Relaxed surfaces of B3NLi (P-3m1)

Miller indices refer to the conventional cell with roughly a = 4.2 Å, c = 4.8 Å. A slab's termination, or an adsorbate's site, needn't be the most stable one. Unless it was free, the lattice is the bulk crystal's, which may come from another functional.

A (0001) slab (18 B, 6 Li and 6 N atoms), relaxed in r2SCAN:
30
Lattice="4.1812 0 0 -2.0906 3.621 0 0 0 28.2574" pbc="T T F"
Li 0 2.414 7.136
N 2.091 1.207 7.637
B 0.859 0.496 8.165
B 3.323 0.496 8.165
B 2.091 2.63 8.165
B 0 0.986 9.658
B -1.237 3.128 9.658
B 1.237 3.128 9.658
N 0 2.414 10.198
Li 2.091 1.207 10.803
Li 0 2.414 12.238
N 2.091 1.207 12.839
B 0.856 0.494 13.387
B 3.325 0.494 13.387
B 2.091 2.633 13.387
B 0 0.988 14.871
B -1.235 3.127 14.871
B 1.235 3.127 14.871
N 0 2.414 15.418
Li 2.091 1.207 16.019
Li 0 2.414 17.455
N 2.091 1.207 18.059
B 0.854 0.493 18.6
B 3.328 0.493 18.6
B 2.091 2.635 18.6
B 0 0.991 20.093
B -1.232 3.125 20.093
B 1.232 3.125 20.093
N 0 2.414 20.62
Li 2.091 1.207 21.121
